Relaxed structures from a DFT study of Ar on Al's site at the 1/2⟨110⟩ edge dislocation in Al (Fm-3m)

They can include metastable forms and reference structures, such as a clean host or a free molecule. Learned potentials proposed many of the starting structures, and made any amorphous part.

The defect in the dipole's cell (Al743Ar), relaxed in PBEsol with the first 502 atoms held:
744
Lattice="44.2214 0 0 0.0733 27.8419 2.4589 0 0 9.8355" pbc="T T T"
Al 5.705 1.381 0.748
Al 17.616 1.38 0.744
Al 8.663 1.494 0.717
Al 11.652 1.538 0.703
Al 14.649 1.497 0.713
Al 29.39 0.795 0.841
Al 26.454 0.918 0.82
Al 23.516 1.069 0.798
Al 2.763 1.239 0.775
Al 20.571 1.227 0.774
Al 29.549 7.71 0.784
Al 32.38 7.662 0.786
Al 35.214 7.672 0.785
Al 38.047 7.735 0.78
Al 26.724 7.805 0.781
Al 40.875 7.838 0.775
Al 23.913 7.932 0.781
Al 43.688 7.966 0.775
Al 2.254 8.104 0.787
Al 21.132 8.079 0.795
Al 18.395 8.247 0.841
Al 4.997 8.258 0.827
Al 7.69 8.405 0.917
Al 15.707 8.394 0.939
Al 10.361 8.413 1.019
Al 13.035 8.398 1.031
Al 7.086 3.719 1.524
Al 16.238 3.718 1.517
Al 10.112 3.793 1.476
Al 13.195 3.79 1.47
Al 33.798 3.027 1.644
Al 27.994 3.139 1.628
Al 30.898 3.052 1.641
Al 36.697 3.073 1.636
Al 39.597 3.172 1.621
Al 25.085 3.265 1.61
Al 42.499 3.298 1.605
Al 1.188 3.435 1.587
Al 22.164 3.411 1.589
Al 4.118 3.578 1.564
Al 19.221 3.568 1.561
Al 30.992 10.008 1.591
Al 28.193 10.083 1.593
Al 25.406 10.202 1.598
Al 0.751 10.38 1.605
Al 22.637 10.352 1.61
Al 3.505 10.539 1.625
Al 19.889 10.521 1.634
Al 25.61 17.272 1.602
Al 22.864 17.443 1.628
Al 20.097 17.596 1.641
Al 6.101 17.719 1.649
Al 17.312 17.719 1.646
Al 8.904 17.8 1.65
Al 11.71 17.828 1.65
Al 14.514 17.8 1.649
Al 6.241 10.697 1.658
Al 17.155 10.689 1.668
Al 8.977 10.79 1.696
Al 11.7 10.8 1.716
Al 14.421 10.78 1.704
Al 11.655 6.036 2.095
Al 8.524 6.027 2.199
Al 14.783 6.018 2.173
Al 5.454 5.922 2.335
Al 17.883 5.912 2.322
Al 32.364 5.342 2.441
Al 29.497 5.393 2.436
Al 35.23 5.352 2.439
Al 38.097 5.42 2.431
Al 26.625 5.492 2.425
Al 40.967 5.527 2.42
Al 23.745 5.62 2.411
Al 43.842 5.652 2.407
Al 2.512 5.784 2.388
Al 20.845 5.761 2.386
Al 26.855 12.482 2.41
Al 24.095 12.63 2.425
Al 21.346 12.799 2.448
Al 24.37 19.717 2.442
Al 22.008 26.727 2.445
Al 4.394 26.88 2.424
Al 19.069 26.879 2.423
Al 7.321 27.003 2.404
Al 16.133 27.007 2.401
Al 4.802 12.976 2.467
Al 18.598 12.964 2.473
Al 7.563 13.094 2.491
Al 10.326 13.146 2.512
Al 13.083 13.143 2.515
Al 15.841 13.085 2.497
Al 21.592 19.866 2.459
Al 18.784 19.995 2.46
Al 7.463 20.091 2.46
Al 10.297 20.148 2.455
Al 13.13 20.15 2.454
Al 15.961 20.096 2.456
Al 27.911 26.417 2.5
Al 24.955 26.569 2.469
Al 22.045 1.147 3.245
Al 1.297 1.166 3.244
Al 4.233 1.311 3.221
Al 19.095 1.305 3.219
Al 7.181 1.444 3.191
Al 16.135 1.446 3.186
Al 10.153 1.526 3.166
Al 13.155 1.528 3.164
Al 30.964 7.679 3.245
Al 33.797 7.66 3.245
Al 36.631 7.697 3.241
Al 28.135 7.753 3.241
Al 39.463 7.782 3.236
Al 25.316 7.866 3.239
Al 42.284 7.9 3.233
Al 0.865 8.034 3.237
Al 22.517 8.003 3.244
Al 25.527 14.91 3.235
Al 30.859 0.752 3.307
Al 27.922 0.852 3.29
Al 24.986 0.992 3.268
Al 3.632 8.179 3.261
Al 19.757 8.16 3.271
Al 6.349 8.34 3.325
Al 17.047 8.333 3.343
Al 22.78 15.08 3.26
Al 20.027 15.244 3.281
Al 6.145 15.385 3.292
Al 17.263 15.379 3.293
Al 8.927 15.467 3.3
Al 11.709 15.494 3.305
Al 14.488 15.464 3.302
Al 26.151 21.96 3.344
Al 23.22 22.108 3.301
Al 20.329 22.245 3.282
Al 5.983 22.359 3.272
Al 8.851 22.444 3.263
Al 14.583 22.448 3.261
Al 17.453 22.364 3.269
Al 11.717 22.477 3.258
Al 9.027 8.428 3.433
Al 11.697 8.394 3.499
Al 14.37 8.41 3.452
Al 11.652 3.796 3.923
Al 2.65 3.506 4.036
Al 20.697 3.488 4.035
Al 17.735 3.647 4
Al 5.596 3.651 4.005
Al 8.59 3.769 3.958
Al 14.726 3.768 3.95
Al 32.348 3.03 4.102
Al 35.247 3.042 4.1
Al 29.447 3.089 4.094
Al 38.147 3.118 4.088
Al 26.541 3.199 4.078
Al 41.047 3.233 4.072
Al 23.627 3.337 4.059
Al 43.952 3.366 4.055
Al 29.592 10.04 4.051
Al 26.798 10.138 4.054
Al 24.019 10.274 4.062
Al 21.261 10.434 4.079
Al 2.13 10.458 4.072
Al 4.874 10.62 4.099
Al 18.521 10.609 4.109
Al 15.787 10.747 4.146
Al 7.609 10.757 4.136
Al 24.239 17.359 4.075
Al 21.483 17.522 4.095
Al 18.706 17.662 4.103
Al 7.502 17.765 4.108
Al 10.307 17.821 4.109
Al 13.113 17.821 4.108
Al 15.914 17.766 4.107
Al 24.828 24.307 4.126
Al 21.895 24.46 4.102
Al 4.472 24.598 4.084
Al 18.979 24.6 4.082
Al 7.372 24.71 4.068
Al 16.072 24.715 4.065
Al 10.271 24.779 4.057
Al 13.17 24.782 4.056
Al 10.341 10.801 4.169
Al 13.059 10.794 4.173
Al 10.096 6.039 4.586
Al 13.213 6.032 4.57
Al 6.968 5.985 4.738
Al 16.353 5.978 4.715
Al 19.376 5.836 4.822
Al 3.973 5.853 4.828
Al 11.724 27.094 4.846
Al 33.797 5.339 4.899
Al 28.062 5.438 4.89
Al 30.931 5.361 4.898
Al 36.663 5.38 4.894
Al 39.532 5.47 4.885
Al 25.187 5.554 4.878
Al 42.403 5.588 4.873
Al 1.063 5.718 4.858
Al 22.299 5.689 4.859
Al 28.239 12.423 4.863
Al 25.473 12.552 4.875
Al 22.72 12.714 4.894
Al 3.424 12.899 4.914
Al 19.973 12.884 4.919
Al 6.181 13.042 4.938
Al 17.221 13.032 4.944
Al 25.742 19.634 4.881
Al 22.986 19.793 4.912
Al 20.191 19.933 4.919
Al 6.047 20.046 4.921
Al 17.374 20.05 4.917
Al 8.88 20.126 4.916
Al 14.546 20.129 4.914
Al 11.713 20.156 4.913
Al 26.432 26.49 4.943
Al 23.481 26.648 4.915
Al 2.931 26.811 4.892
Al 20.538 26.804 4.893
Al 5.857 26.946 4.872
Al 17.601 26.947 4.871
Al 8.787 27.05 4.854
Al 14.664 27.054 4.852
Al 8.945 13.128 4.961
Al 14.462 13.121 4.967
Al 11.705 13.151 4.976
Al 8.663 1.494 5.635
Al 11.652 1.538 5.621
Al 14.649 1.497 5.631
Al 26.454 0.919 5.738
Al 23.516 1.069 5.716
Al 2.763 1.239 5.692
Al 20.571 1.227 5.692
Al 5.705 1.381 5.666
Al 17.616 1.38 5.662
Al 29.549 7.71 5.702
Al 32.38 7.662 5.704
Al 35.214 7.672 5.702
Al 38.047 7.735 5.698
Al 26.724 7.805 5.698
Al 40.875 7.838 5.693
Al 23.913 7.932 5.698
Al 43.688 7.966 5.693
Al 2.254 8.104 5.704
Al 21.132 8.079 5.712
Al 4.997 8.258 5.745
Al 26.903 14.833 5.681
Al 24.154 14.994 5.707
Al 21.405 15.164 5.73
Al 4.758 15.325 5.746
Al 18.647 15.317 5.747
Al 21.772 22.178 5.749
Al 18.89 22.308 5.734
Al 7.418 22.407 5.726
Al 16.018 22.412 5.723
Al 10.284 22.468 5.719
Al 13.15 22.47 5.718
Al 29.39 0.795 5.759
Al 18.395 8.247 5.759
Al 7.69 8.405 5.835
Al 7.536 15.433 5.756
Al 15.876 15.428 5.757
Al 10.318 15.488 5.762
Al 13.099 15.486 5.763
Al 24.678 22.036 5.776
Al 10.361 8.413 5.937
Al 13.035 8.397 5.948
Al 15.707 8.394 5.856
Al 7.086 3.719 6.442
Al 16.238 3.718 6.435
Al 10.112 3.792 6.393
Al 13.195 3.789 6.388
Al 27.994 3.139 6.546
Al 39.597 3.172 6.539
Al 25.085 3.265 6.528
Al 42.499 3.298 6.522
Al 1.188 3.435 6.505
Al 22.164 3.411 6.507
Al 4.118 3.578 6.481
Al 19.221 3.568 6.479
Al 30.992 10.008 6.509
Al 28.193 10.083 6.511
Al 25.406 10.202 6.516
Al 0.751 10.38 6.522
Al 22.637 10.352 6.528
Al 3.505 10.539 6.543
Al 25.61 17.272 6.52
Al 22.864 17.443 6.545
Al 20.435 24.532 6.55
Al 5.922 24.658 6.534
Al 17.525 24.662 6.532
Al 8.822 24.752 6.52
Al 11.72 24.79 6.514
Al 14.621 24.756 6.518
Al 33.798 3.027 6.561
Al 30.898 3.052 6.558
Al 36.697 3.073 6.554
Al 19.889 10.521 6.552
Al 6.241 10.697 6.576
Al 17.155 10.689 6.586
Al 8.977 10.79 6.614
Al 11.7 10.8 6.634
Al 14.421 10.78 6.622
Al 20.097 17.596 6.559
Al 6.101 17.719 6.567
Al 17.312 17.719 6.564
Al 8.904 17.8 6.567
Al 11.71 17.828 6.567
Al 14.514 17.8 6.566
Al 26.307 24.227 6.601
Al 23.359 24.385 6.572
Al 11.655 6.036 7.013
Al 8.525 6.027 7.116
Al 14.782 6.018 7.09
Al 17.883 5.912 7.24
Al 38.097 5.42 7.349
Al 26.625 5.492 7.343
Al 40.967 5.527 7.338
Al 23.745 5.62 7.328
Al 43.842 5.652 7.325
Al 2.512 5.784 7.306
Al 20.845 5.761 7.304
Al 5.454 5.922 7.253
Al 26.855 12.481 7.327
Al 24.095 12.63 7.343
Al 4.394 26.88 7.342
Al 19.069 26.879 7.341
Al 7.321 27.003 7.321
Al 16.133 27.007 7.319
Al 10.255 27.081 7.307
Al 13.195 27.084 7.307
Al 32.364 5.342 7.358
Al 29.497 5.393 7.354
Al 35.23 5.352 7.356
Al 21.346 12.799 7.365
Al 4.802 12.976 7.385
Al 18.598 12.964 7.391
Al 7.563 13.094 7.408
Al 10.326 13.146 7.43
Al 13.083 13.143 7.433
Al 15.841 13.085 7.415
Al 24.37 19.717 7.36
Al 21.592 19.866 7.376
Al 18.784 19.995 7.377
Al 7.463 20.091 7.377
Al 10.297 20.148 7.373
Al 13.13 20.15 7.372
Al 15.961 20.096 7.374
Al 27.911 26.417 7.418
Al 24.955 26.569 7.387
Al 22.008 26.727 7.363
Al 4.233 1.311 8.139
Al 19.095 1.305 8.136
Al 7.181 1.444 8.108
Al 16.135 1.446 8.104
Al 10.153 1.526 8.083
Al 13.154 1.528 8.081
Al 30.859 0.752 8.224
Al 27.922 0.852 8.207
Al 24.986 0.992 8.185
Al 22.045 1.147 8.163
Al 1.297 1.166 8.161
Al 30.964 7.68 8.162
Al 33.797 7.66 8.162
Al 36.631 7.697 8.159
Al 28.135 7.753 8.158
Al 39.463 7.782 8.153
Al 25.316 7.866 8.156
Al 42.284 7.9 8.15
Al 0.865 8.034 8.155
Al 22.518 8.003 8.161
Al 3.632 8.179 8.178
Al 19.757 8.159 8.188
Al 6.349 8.34 8.242
Al 25.527 14.91 8.153
Al 22.78 15.08 8.178
Al 20.027 15.244 8.198
Al 6.145 15.385 8.21
Al 17.263 15.379 8.211
Al 8.927 15.467 8.218
Al 11.709 15.494 8.223
Al 14.488 15.464 8.22
Al 23.22 22.108 8.219
Al 20.329 22.245 8.2
Al 5.983 22.359 8.19
Al 8.851 22.444 8.18
Al 14.583 22.448 8.178
Al 17.453 22.364 8.187
Al 11.717 22.477 8.176
Al 17.047 8.334 8.26
Al 26.151 21.96 8.262
Al 9.026 8.428 8.35
Al 11.697 8.394 8.416
Al 14.37 8.41 8.369
Al 11.652 3.796 8.841
Al 17.735 3.647 8.917
Al 5.597 3.651 8.922
Al 8.59 3.769 8.875
Al 14.726 3.768 8.867
Al 32.348 3.03 9.02
Al 35.247 3.042 9.017
Al 29.447 3.089 9.011
Al 38.147 3.118 9.005
Al 26.541 3.199 8.996
Al 41.047 3.233 8.989
Al 23.627 3.337 8.976
Al 43.952 3.366 8.972
Al 2.649 3.506 8.953
Al 20.697 3.488 8.953
Al 29.592 10.04 8.968
Al 26.798 10.138 8.971
Al 24.019 10.274 8.979
Al 21.261 10.434 8.996
Al 2.13 10.458 8.99
Al 4.874 10.62 9.017
Al 18.522 10.609 9.026
Al 24.239 17.359 8.993
Al 21.483 17.522 9.012
Al 18.706 17.662 9.021
Al 7.502 17.765 9.025
Al 10.307 17.821 9.026
Al 13.113 17.821 9.025
Al 15.914 17.766 9.024
Al 24.828 24.307 9.044
Al 21.895 24.46 9.019
Al 4.472 24.598 9.001
Al 18.979 24.6 8.999
Al 7.372 24.71 8.985
Al 16.072 24.715 8.983
Al 10.271 24.779 8.975
Al 13.17 24.782 8.974
Al 15.787 10.747 9.063
Al 7.609 10.757 9.053
Al 10.341 10.801 9.086
Al 13.059 10.794 9.09
Al 10.095 6.039 9.503
Al 13.213 6.032 9.488
Al 16.352 5.978 9.631
Al 19.376 5.836 9.739
Al 3.973 5.853 9.745
Al 6.968 5.985 9.654
Al 33.797 5.339 9.816
Al 28.062 5.438 9.807
Al 30.931 5.361 9.815
Al 36.663 5.38 9.811
Al 39.532 5.47 9.802
Al 25.187 5.554 9.795
Al 42.403 5.588 9.79
Al 1.063 5.718 9.775
Al 22.299 5.689 9.777
Al 28.239 12.423 9.78
Al 25.473 12.552 9.792
Al 22.72 12.714 9.812
Al 3.424 12.899 9.832
Al 19.973 12.884 9.837
Al 25.742 19.634 9.798
Al 22.986 19.793 9.829
Al 20.191 19.933 9.836
Al 6.047 20.046 9.838
Al 17.374 20.05 9.834
Al 8.88 20.126 9.833
Al 14.546 20.129 9.831
Al 11.713 20.156 9.83
Al 23.481 26.648 9.833
Al 2.931 26.811 9.81
Al 20.538 26.804 9.81
Al 5.857 26.946 9.79
Al 17.601 26.948 9.788
Al 8.787 27.05 9.771
Al 11.724 27.094 9.764
Al 14.664 27.054 9.77
Al 6.181 13.042 9.855
Al 17.221 13.032 9.861
Al 8.945 13.128 9.878
Al 14.462 13.122 9.884
Al 11.705 13.151 9.893
Al 26.432 26.49 9.86
Al 26.903 14.833 10.599
Al 24.154 14.994 10.624
Al 21.405 15.164 10.648
Al 7.418 22.407 10.643
Al 16.018 22.412 10.64
Al 10.284 22.468 10.636
Al 13.15 22.47 10.635
Al 4.758 15.325 10.664
Al 18.647 15.317 10.664
Al 7.536 15.433 10.673
Al 15.876 15.428 10.674
Al 10.318 15.488 10.68
Al 13.099 15.486 10.681
Al 24.677 22.036 10.693
Al 21.772 22.178 10.667
Al 18.89 22.308 10.651
Al 17.525 24.662 11.449
Al 8.822 24.751 11.437
Al 11.72 24.79 11.431
Al 14.621 24.756 11.435
Al 26.307 24.227 11.519
Al 23.359 24.385 11.489
Al 20.435 24.532 11.468
Al 5.922 24.658 11.452
Al 10.255 27.081 12.225
Al 13.195 27.084 12.224
Al 35.263 0.751 0.848
Al 38.202 0.832 0.838
Al 41.132 0.957 0.818
Al 44.056 1.093 0.796
Al 32.318 0.738 0.853
Al 31.062 17.022 1.53
Al 33.766 16.986 1.511
Al 36.504 16.971 1.533
Al 33.795 9.984 1.592
Al 36.6 10.018 1.592
Al 39.406 10.103 1.591
Al 42.2 10.227 1.596
Al 28.336 17.107 1.564
Al 39.289 17.052 1.575
Al 42.038 17.254 1.607
Al 0.551 17.444 1.641
Al 3.318 17.597 1.646
Al 32.413 19.406 2.194
Al 35.031 19.385 2.163
Al 29.761 19.411 2.279
Al 32.404 12.325 2.395
Al 35.182 12.329 2.396
Al 29.627 12.375 2.4
Al 37.968 12.375 2.406
Al 40.75 12.497 2.413
Al 43.514 12.652 2.429
Al 2.05 12.816 2.446
Al 27.091 19.543 2.389
Al 40.645 19.531 2.415
Ar 37.819 19.596 2.374
Al 1.47 26.738 2.446
Al 43.309 19.718 2.46
Al 1.849 19.867 2.47
Al 4.643 19.993 2.465
Al 30.866 26.316 2.53
Al 33.847 26.305 2.539
Al 36.851 26.358 2.519
Al 39.826 26.467 2.493
Al 42.761 26.593 2.467
Al 31.037 14.682 3.189
Al 33.795 14.665 3.185
Al 36.553 14.668 3.208
Al 39.327 14.745 3.233
Al 28.279 14.765 3.21
Al 42.078 14.931 3.249
Al 33.792 0.735 3.309
Al 36.732 0.785 3.299
Al 39.666 0.889 3.288
Al 42.6 1.03 3.271
Al 0.618 15.089 3.267
Al 3.377 15.25 3.282
Al 0.241 22.113 3.309
Al 3.119 22.245 3.287
Al 41.563 21.98 3.358
Al 29.187 21.825 3.457
Al 35.433 21.76 3.532
Al 38.637 22.047 3.533
Al 32.319 21.78 3.574
Al 32.392 9.99 4.049
Al 32.441 17.015 3.976
Al 35.179 17.038 3.97
Al 29.707 17.052 4.005
Al 26.974 17.182 4.043
Al 35.198 9.996 4.05
Al 38.003 10.056 4.052
Al 40.804 10.163 4.052
Al 43.59 10.301 4.058
Al 37.9 17.008 4.066
Al 40.613 17.23 4.058
Al 43.379 17.366 4.085
Al 1.928 17.521 4.103
Al 4.707 17.662 4.107
Al 42.887 24.331 4.131
Al 1.574 24.466 4.106
Al 30.8 24.041 4.208
Al 33.868 24.021 4.223
Al 27.792 24.149 4.161
Al 36.887 24.101 4.203
Al 39.99 24.257 4.188
Al 33.789 19.412 4.64
Al 31.11 19.401 4.682
Al 28.439 19.46 4.796
Al 31.014 12.342 4.856
Al 33.793 12.318 4.854
Al 36.577 12.351 4.862
Al 39.358 12.431 4.873
Al 42.134 12.571 4.879
Al 0.672 12.732 4.894
Al 36.458 19.337 4.885
Al 41.927 19.655 4.908
Al 0.451 19.794 4.925
Al 3.239 19.932 4.928
Al 44.232 26.669 4.918
Al 39.205 19.52 4.951
Al 32.364 26.288 4.989
Al 35.351 26.318 4.985
Al 29.387 26.356 4.975
Al 38.338 26.397 4.969
Al 41.317 26.549 4.955
Al 32.418 14.669 5.639
Al 35.174 14.669 5.646
Al 41.13 0.952 5.735
Al 44.059 1.097 5.718
Al 29.659 14.715 5.657
Al 37.941 14.712 5.681
Al 40.704 14.846 5.692
Al 43.457 15.01 5.714
Al 1.995 15.174 5.733
Al 4.551 22.306 5.739
Al 32.322 0.735 5.768
Al 35.265 0.748 5.763
Al 38.2 0.831 5.752
Al 27.648 21.883 5.846
Al 43.027 22.057 5.793
Al 1.683 22.18 5.756
Al 37.016 21.807 5.923
Al 40.125 21.946 5.88
Al 30.753 21.787 5.988
Al 33.872 21.774 6.02
Al 31.074 17.025 6.444
Al 33.799 17.013 6.431
Al 33.796 9.986 6.508
Al 36.6 10.019 6.511
Al 39.406 10.102 6.512
Al 42.199 10.229 6.512
Al 36.524 16.999 6.505
Al 28.342 17.107 6.483
Al 39.269 17.112 6.531
Al 42.009 17.286 6.527
Al 0.542 17.447 6.553
Al 3.312 17.597 6.565
Al 29.286 24.08 6.645
Al 38.439 24.122 6.628
Al 41.429 24.272 6.63
Al 0.117 24.4 6.58
Al 3.023 24.535 6.554
Al 32.325 24.028 6.672
Al 35.397 24.049 6.662
Al 32.444 19.416 7.1
Al 29.778 19.41 7.194
Al 35.109 19.4 7.173
Al 32.402 12.323 7.311
Al 35.184 12.33 7.313
Al 29.625 12.373 7.316
Al 37.968 12.377 7.324
Al 40.746 12.5 7.33
Al 43.517 12.648 7.34
Al 37.816 19.425 7.279
Al 27.096 19.544 7.303
Al 40.543 19.568 7.335
Al 2.051 12.812 7.361
Al 43.279 19.723 7.374
Al 1.833 19.866 7.386
Al 4.641 19.992 7.383
Al 30.87 26.313 7.442
Al 33.859 26.295 7.444
Al 36.854 26.355 7.426
Al 39.819 26.454 7.419
Al 42.771 26.6 7.399
Al 1.471 26.74 7.365
Al 31.037 14.68 8.105
Al 33.794 14.659 8.101
Al 36.557 14.68 8.124
Al 28.279 14.764 8.127
Al 39.319 14.777 8.143
Al 33.793 0.732 8.228
Al 36.733 0.782 8.218
Al 39.667 0.889 8.203
Al 42.595 1.023 8.183
Al 42.085 14.913 8.163
Al 0.618 15.084 8.182
Al 3.376 15.251 8.199
Al 0.237 22.113 8.232
Al 3.115 22.244 8.205
Al 38.533 21.856 8.348
Al 41.54 21.969 8.295
Al 29.189 21.819 8.377
Al 35.35 21.837 8.417
Al 32.298 21.787 8.483
Al 32.422 17.008 8.887
Al 35.143 17.015 8.905
Al 29.703 17.052 8.92
Al 32.393 9.99 8.967
Al 35.197 9.991 8.968
Al 38.005 10.052 8.97
Al 40.805 10.158 8.969
Al 43.589 10.301 8.975
Al 37.888 17.093 8.984
Al 26.973 17.182 8.959
Al 40.658 17.175 8.965
Al 43.4 17.353 8.995
Al 1.929 17.524 9.02
Al 4.709 17.662 9.023
Al 1.568 24.465 9.024
Al 30.796 24.046 9.123
Al 27.792 24.147 9.08
Al 33.832 24.058 9.133
Al 36.916 24.108 9.08
Al 39.912 24.177 9.092
Al 42.873 24.319 9.063
Al 31.09 19.401 9.6
Al 33.735 19.417 9.558
Al 36.414 19.466 9.584
Al 28.431 19.458 9.714
Al 39.223 19.459 9.675
Al 31.012 12.338 9.771
Al 33.792 12.314 9.769
Al 36.573 12.341 9.777
Al 39.362 12.43 9.784
Al 42.136 12.564 9.793
Al 0.674 12.727 9.81
Al 41.937 19.622 9.808
Al 0.452 19.797 9.843
Al 3.24 19.933 9.843
Al 44.228 26.665 9.838
Al 32.352 26.301 9.909
Al 35.356 26.315 9.9
Al 29.385 26.358 9.891
Al 38.34 26.399 9.881
Al 41.291 26.519 9.86
Al 29.658 14.715 10.573
Al 32.415 14.658 10.557
Al 35.171 14.657 10.567
Al 37.939 14.69 10.58
Al 40.708 14.832 10.612
Al 43.464 14.994 10.632
Al 1.996 15.172 10.651
Al 42.995 22.034 10.713
Al 1.68 22.181 10.675
Al 4.552 22.306 10.656
Al 27.65 21.881 10.765
Al 40.012 21.887 10.789
Al 36.86 21.963 10.77
Al 30.761 21.79 10.912
Al 33.826 21.804 10.935
Al 41.394 24.244 11.523
Al 0.114 24.394 11.496
Al 3.023 24.535 11.47
Al 32.318 24.042 11.602
Al 29.291 24.081 11.56
Al 35.344 24.086 11.597
Al 38.422 24.152 11.56
